Relaxed structures: P42/mnm ZnF2(100) on P-3m1 HfS2(0001)

4 cells of ZnF2(100) on 5 of HfS2(0001), with [001] along [1-100]; the film is strained by +0.4% and −3.1% in the plane and +2.1% along its normal. The learned potential PET-MAD placed the film on the substrate, for up to three pairs of terminations. DFT then relaxed up to 6 Å on each side of the interface, with the rest of the substrate held and the rest of the film rigid, and the same atoms of each slab alone.

The interface (64 F, 20 Hf, 40 S and 32 Zn atoms), relaxed in r2SCAN+rVV10:
156
Lattice="0 6.287 0 -9.0746 -3.1435 0 0 0 56" pbc="T T F"
S -7.261 -2.104 7.162
S -5.446 1.04 7.162
S -1.817 1.04 7.162
S -3.631 4.183 7.162
S -0.002 4.183 7.162
Hf -7.265 -0.014 8.598
Hf -3.635 -0.014 8.598
Hf -5.45 3.13 8.598
Hf -1.82 3.13 8.598
Hf -0.005 6.273 8.598
S -5.448 -1.055 10.033
S -7.263 2.088 10.033
S -3.633 2.088 10.033
S -0.003 2.088 10.033
S -1.818 5.232 10.033
S -7.26 -2.096 13.044
S -5.445 1.048 13.044
S -1.815 1.048 13.044
S -3.63 4.191 13.044
S 0 4.191 13.044
Hf -7.26 0 14.48
Hf -3.63 0 14.48
Hf 0 0 14.48
Hf -5.445 3.144 14.48
Hf -1.815 3.143 14.48
S -5.445 -1.048 15.915
S -7.26 2.096 15.915
S -3.63 2.096 15.915
S 0 2.096 15.915
S -1.815 5.239 15.915
S -7.26 -2.096 18.929
S -5.445 1.048 18.929
S -1.815 1.048 18.929
S -3.63 4.191 18.929
S 0 4.191 18.929
Hf -7.26 0 20.365
Hf -3.63 0 20.365
Hf 0 0 20.365
Hf -5.445 3.144 20.365
Hf -1.815 3.143 20.365
S -5.445 -1.048 21.801
S -7.26 2.096 21.801
S -3.63 2.096 21.801
S 0 2.096 21.801
S -1.815 5.239 21.801
S -7.263 -2.091 24.809
S -5.453 1.024 24.819
S -1.827 1.041 24.812
S -3.634 4.186 24.817
S -0.007 4.167 24.817
Hf -5.451 3.127 26.24
Hf -0.003 6.275 26.232
Hf -7.269 -0.012 26.273
Hf -3.635 -0.01 26.263
Hf -1.824 3.128 26.261
S -5.445 -1.066 27.711
S -7.27 2.094 27.66
S -3.648 2.087 27.688
S -0.013 2.076 27.712
S -1.805 5.231 27.676
F -7.053 0.514 30.208
F -2.51 0.535 30.204
F -7.053 3.667 30.206
F -2.52 3.654 30.211
Zn -6.35 -1.054 31.1
Zn -6.369 2.091 31.107
Zn -1.81 2.094 31.115
Zn -1.833 5.237 31.092
F -5.233 0.523 31.888
F -0.697 0.514 31.891
F -5.234 3.658 31.89
F -0.695 3.671 31.888
F -7.566 -1.053 32.67
F -3.034 -1.052 32.666
F -7.566 2.091 32.678
F -3.027 2.091 32.679
Zn -8.583 -2.623 33.492
Zn -8.582 0.519 33.491
Zn -4.046 0.52 33.492
Zn -4.046 3.663 33.492
F -5.014 -1.052 34.358
F -5.014 2.091 34.359
F -0.476 2.092 34.358
F -0.473 5.234 34.361
F -7.274 0.518 34.995
F -2.737 0.518 34.995
F -7.274 3.663 34.995
F -2.737 3.663 34.994
Zn -6.324 -1.053 35.874
Zn -6.324 2.09 35.874
Zn -1.787 2.09 35.874
Zn -1.787 5.234 35.874
F -5.428 0.523 36.812
F -0.89 0.523 36.812
F -5.428 3.666 36.812
F -0.89 3.666 36.812
F -7.698 -1.048 37.325
F -3.16 -1.048 37.325
F -7.698 2.095 37.325
F -3.16 2.095 37.325
Zn -8.591 -2.625 38.265
Zn -8.591 0.519 38.265
Zn -4.054 0.519 38.265
Zn -4.054 3.662 38.265
F -4.946 -1.059 39.208
F -4.946 2.085 39.208
F -0.409 2.085 39.208
F -0.409 5.228 39.208
F -7.217 0.513 39.716
F -2.68 0.513 39.716
F -7.217 3.657 39.716
F -2.68 3.657 39.716
Zn -6.324 -1.053 40.657
Zn -6.324 2.09 40.657
Zn -1.787 2.09 40.657
Zn -1.787 5.234 40.657
F -5.428 0.523 41.595
F -0.89 0.523 41.595
F -5.428 3.666 41.595
F -0.89 3.666 41.595
F -7.698 -1.048 42.108
F -3.16 -1.048 42.108
F -7.698 2.095 42.108
F -3.16 2.095 42.108
Zn -8.591 -2.625 43.048
Zn -8.591 0.519 43.048
Zn -4.054 0.519 43.048
Zn -4.054 3.662 43.048
F -4.989 -1.055 43.944
F -4.989 2.089 43.944
F -0.451 2.088 43.944
F -0.451 5.232 43.944
F -7.261 0.518 44.543
F -2.724 0.518 44.543
F -7.261 3.662 44.543
F -2.724 3.662 44.543
Zn -6.318 -1.053 45.437
Zn -6.318 2.09 45.437
Zn -1.781 2.09 45.437
Zn -1.781 5.234 45.437
F -5.332 0.518 46.294
F -0.795 0.518 46.294
F -5.332 3.662 46.294
F -0.795 3.662 46.294
F -7.554 -1.054 46.997
F -7.554 2.09 46.997
F -3.017 2.09 46.997
F -3.017 5.233 46.997
Zn -8.634 -2.629 47.854
Zn -8.634 0.515 47.854
Zn -4.097 0.515 47.854
Zn -4.097 3.659 47.854
F -4.704 -1.057 48.809
F -4.704 2.086 48.809
F -0.167 2.087 48.809
F -0.167 5.23 48.809

The strained slab of P42/mnm ZnF2(100) alone (64 F and 32 Zn atoms), relaxed in r2SCAN+rVV10:
96
Lattice="0 6.287 0 -9.0746 -3.1435 0 0 0 32" pbc="T T F"
F -6.971 0.516 6.668
F -2.435 0.516 6.668
F -6.972 3.66 6.668
F -2.435 3.66 6.668
Zn -6.369 -1.055 7.621
Zn -6.368 2.088 7.621
Zn -1.831 2.088 7.621
Zn -1.831 5.232 7.621
F -5.268 0.518 8.459
F -0.731 0.517 8.459
F -5.268 3.661 8.459
F -0.731 3.661 8.459
F -7.595 -1.054 9.178
F -3.058 -1.054 9.178
F -7.595 2.09 9.178
F -3.058 2.089 9.178
Zn -8.589 -2.625 10.03
Zn -8.589 0.518 10.03
Zn -4.052 0.518 10.03
Zn -4.052 3.662 10.03
F -5.001 -1.053 10.917
F -5.001 2.09 10.917
F -0.463 2.09 10.918
F -0.463 5.234 10.917
F -7.266 0.518 11.523
F -2.728 0.518 11.523
F -7.266 3.662 11.523
F -2.728 3.662 11.523
Zn -6.326 -1.053 12.415
Zn -6.326 2.09 12.415
Zn -1.789 2.09 12.415
Zn -1.789 5.234 12.415
F -5.43 0.522 13.353
F -0.892 0.522 13.353
F -5.43 3.666 13.353
F -0.892 3.666 13.353
F -7.7 -1.049 13.866
F -3.162 -1.049 13.866
F -7.7 2.095 13.866
F -3.162 2.095 13.866
Zn -8.593 -2.625 14.806
Zn -8.593 0.518 14.806
Zn -4.056 0.518 14.806
Zn -4.056 3.662 14.806
F -4.948 -1.059 15.748
F -4.948 2.084 15.748
F -0.411 2.084 15.748
F -0.411 5.228 15.748
F -7.219 0.513 16.257
F -2.682 0.513 16.257
F -7.219 3.656 16.257
F -2.682 3.656 16.257
Zn -6.326 -1.053 17.198
Zn -6.326 2.09 17.198
Zn -1.789 2.09 17.198
Zn -1.789 5.234 17.198
F -5.43 0.522 18.136
F -0.892 0.522 18.136
F -5.43 3.666 18.136
F -0.892 3.666 18.136
F -7.7 -1.049 18.649
F -3.162 -1.049 18.649
F -7.7 2.095 18.649
F -3.162 2.095 18.649
Zn -8.593 -2.625 19.589
Zn -8.593 0.518 19.589
Zn -4.056 0.518 19.589
Zn -4.056 3.662 19.589
F -4.991 -1.055 20.485
F -4.991 2.088 20.485
F -0.453 2.088 20.485
F -0.453 5.232 20.485
F -7.263 0.518 21.084
F -2.726 0.518 21.084
F -7.263 3.661 21.084
F -2.726 3.661 21.084
Zn -6.32 -1.054 21.978
Zn -6.32 2.09 21.978
Zn -1.783 2.09 21.978
Zn -1.783 5.234 21.978
F -5.334 0.518 22.835
F -0.797 0.518 22.835
F -5.334 3.662 22.835
F -0.797 3.662 22.835
F -7.556 -1.054 23.538
F -7.556 2.09 23.538
F -3.019 2.09 23.538
F -3.019 5.233 23.538
Zn -8.636 -2.629 24.395
Zn -8.636 0.515 24.395
Zn -4.099 0.515 24.395
Zn -4.099 3.658 24.395
F -4.706 -1.057 25.35
F -4.706 2.086 25.35
F -0.169 2.086 25.35
F -0.169 5.23 25.35
